Relaxed surfaces of LuNiMg2 (Cmcm)

Miller indices refer to the conventional cell with roughly a = 3.5 Å, b = 24.7 Å, c = 3.8 Å. A slab's termination, or an adsorbate's site, needn't be the most stable one. Unless it was free, the lattice is the bulk crystal's, which may come from another functional.

A (010) slab (2 Lu, 4 Mg and 2 Ni atoms), relaxed in RPBE:
8
Lattice="3.634 0 0 0 3.9227 0 0 0 25.7561" pbc="T T F"
Mg 0 2.942 7.668
Mg 1.817 0.981 9.319
Lu 0 2.942 11.356
Ni 1.817 0.981 12.12
Ni 1.817 2.942 13.636
Lu 0 0.981 14.4
Mg 1.817 2.942 16.438
Mg 0 0.981 18.088

A (010) slab with H added as an adsorbate (1 H, 8 Lu, 16 Mg and 8 Ni atoms), relaxed in RPBE with the first 16 atoms held:
33
Lattice="0 7.8454 0 -7.268 -3.9227 0 0 0 25.7561" pbc="T T F"
Mg -3.634 -0.981 6.418
Mg -3.634 2.942 6.418
Mg 0 2.942 6.418
Mg 0 6.865 6.418
Mg -5.451 -2.942 8.069
Mg -5.451 0.981 8.069
Mg -1.817 0.981 8.069
Mg -1.817 4.903 8.069
Lu -3.634 -0.981 10.106
Lu -3.634 2.942 10.106
Lu 0 2.942 10.106
Lu 0 6.865 10.106
Ni -5.451 -2.942 10.87
Ni -5.451 0.981 10.87
Ni -1.817 0.981 10.87
Ni -1.817 4.903 10.87
Ni -5.451 -0.966 12.356
Ni -1.817 -0.981 12.412
Ni -5.451 2.927 12.356
Ni -1.817 2.942 12.412
Lu -0.011 0.981 13.12
Lu -3.623 4.903 13.12
Lu -7.265 0.981 13.2
Lu -3.637 0.981 13.2
Mg -5.451 -1.051 15.106
Mg -5.451 3.012 15.106
Mg -1.817 -0.981 15.252
Mg -1.817 2.942 15.252
Mg -7.247 -2.942 16.809
Mg -3.655 4.903 16.809
Mg -7.064 0.981 16.887
Mg -3.837 0.981 16.887
H -5.451 0.981 17.951

A (010) slab with H added as an adsorbate (1 H, 8 Lu, 16 Mg and 8 Ni atoms), relaxed in RPBE with the first 16 atoms held:
33
Lattice="0 7.8454 0 -7.268 -3.9227 0 0 0 25.7561" pbc="T T F"
Mg -3.634 -0.981 6.418
Mg -3.634 2.942 6.418
Mg 0 2.942 6.418
Mg 0 6.865 6.418
Mg -5.451 -2.942 8.069
Mg -5.451 0.981 8.069
Mg -1.817 0.981 8.069
Mg -1.817 4.903 8.069
Lu -3.634 -0.981 10.106
Lu -3.634 2.942 10.106
Lu 0 2.942 10.106
Lu 0 6.865 10.106
Ni -5.451 -2.942 10.87
Ni -5.451 0.981 10.87
Ni -1.817 0.981 10.87
Ni -1.817 4.903 10.87
Ni -5.451 -0.948 12.335
Ni -5.451 2.909 12.335
Ni -1.816 -0.981 12.383
Ni -1.818 2.942 12.383
Lu -7.221 -2.941 13.18
Lu -3.618 0.98 13.168
Lu -3.681 4.904 13.18
Lu -0.016 4.903 13.168
H -5.451 -2.94 14.628
Mg -5.451 -0.953 15.19
Mg -1.815 -0.98 15.199
Mg -5.451 2.917 15.193
Mg -1.819 2.943 15.199
Mg -3.628 0.98 16.838
Mg -0.006 4.903 16.838
Mg -0.022 0.985 16.916
Mg -3.612 4.908 16.916

A (010) slab with H added as an adsorbate (1 H, 8 Lu, 16 Mg and 8 Ni atoms), relaxed in RPBE with the first 16 atoms held:
33
Lattice="0 7.8454 0 -7.268 -3.9227 0 0 0 25.7561" pbc="T T F"
Mg -3.634 -0.981 6.418
Mg -3.634 2.942 6.418
Mg 0 2.942 6.418
Mg 0 6.865 6.418
Mg -5.451 -2.942 8.069
Mg -5.451 0.981 8.069
Mg -1.817 0.981 8.069
Mg -1.817 4.903 8.069
Lu -3.634 -0.981 10.106
Lu -3.634 2.942 10.106
Lu 0 2.942 10.106
Lu 0 6.865 10.106
Ni -5.451 -2.942 10.87
Ni -5.451 0.981 10.87
Ni -1.817 0.981 10.87
Ni -1.817 4.903 10.87
Ni -5.451 -0.981 12.368
Ni -5.451 2.942 12.391
Ni -1.823 2.942 12.391
Ni -1.811 6.865 12.391
Lu -3.632 0.975 13.155
Lu -0.002 0.986 13.155
Lu -3.632 4.909 13.155
Lu -0.002 4.898 13.155
Mg -5.451 -0.981 15.1
Mg -5.451 2.942 15.233
Mg -1.875 2.942 15.199
Mg -1.759 6.865 15.199
Mg -7.215 -2.809 16.799
Mg -7.215 0.848 16.799
Mg -3.687 0.848 16.799
Mg -3.687 5.036 16.799
H -5.451 -0.981 17.133

A (010) slab with CO added as an adsorbate (1 C, 8 Lu, 16 Mg, 8 Ni and 1 O atoms), relaxed in RPBE with the first 16 atoms held:
34
Lattice="0 7.8454 0 -7.268 -3.9227 0 0 0 25.7561" pbc="T T F"
Mg -3.634 -0.981 6.418
Mg -3.634 2.942 6.418
Mg 0 2.942 6.418
Mg 0 6.865 6.418
Mg -5.451 -2.942 8.069
Mg -5.451 0.981 8.069
Mg -1.817 0.981 8.069
Mg -1.817 4.903 8.069
Lu -3.634 -0.981 10.106
Lu -3.634 2.942 10.106
Lu 0 2.942 10.106
Lu 0 6.865 10.106
Ni -5.451 -2.942 10.87
Ni -5.451 0.981 10.87
Ni -1.817 0.981 10.87
Ni -1.817 4.903 10.87
Ni -5.459 -0.989 12.387
Ni -1.809 -0.973 12.387
Ni -5.459 2.95 12.387
Ni -1.809 2.934 12.387
Lu -3.641 0.981 13.149
Lu -3.627 4.903 13.149
Lu 0 4.903 13.146
Lu 0 0.98 13.189
Mg -5.435 -0.976 15.192
Mg -1.833 -0.985 15.192
Mg -5.435 2.937 15.192
Mg -1.833 2.947 15.192
Mg -3.646 0.981 16.833
Mg 0 0.982 16.8
Mg -3.622 4.903 16.833
Mg 0 4.903 16.815
C -7.258 -2.95 19.031
O -7.252 -2.955 20.184

A (010) slab with CO added as an adsorbate (1 C, 8 Lu, 16 Mg, 8 Ni and 1 O atoms), relaxed in RPBE with the first 16 atoms held:
34
Lattice="0 7.8454 0 -7.268 -3.9227 0 0 0 25.7561" pbc="T T F"
Mg -3.634 -0.981 6.418
Mg -3.634 2.942 6.418
Mg 0 2.942 6.418
Mg 0 6.865 6.418
Mg -5.451 -2.942 8.069
Mg -5.451 0.981 8.069
Mg -1.817 0.981 8.069
Mg -1.817 4.903 8.069
Lu -3.634 -0.981 10.106
Lu -3.634 2.942 10.106
Lu 0 2.942 10.106
Lu 0 6.865 10.106
Ni -5.451 -2.942 10.87
Ni -5.451 0.981 10.87
Ni -1.817 0.981 10.87
Ni -1.817 4.903 10.87
Ni -1.817 -0.976 12.348
Ni -5.445 -0.98 12.445
Ni -5.457 2.943 12.445
Ni -1.817 2.941 12.36
Lu -3.632 4.898 13.132
Lu -0.002 4.898 13.132
Lu -7.266 -2.939 13.157
Lu -3.636 0.984 13.156
Mg -1.817 6.831 14.978
Mg -1.817 2.984 15.188
Mg -5.619 -0.965 15.291
Mg -5.283 2.958 15.292
Mg -3.459 0.747 16.882
Mg -0.175 0.747 16.882
Mg -3.421 5.171 16.902
Mg -0.212 5.171 16.901
C -1.817 6.767 17.261
O -1.817 0.071 18.007
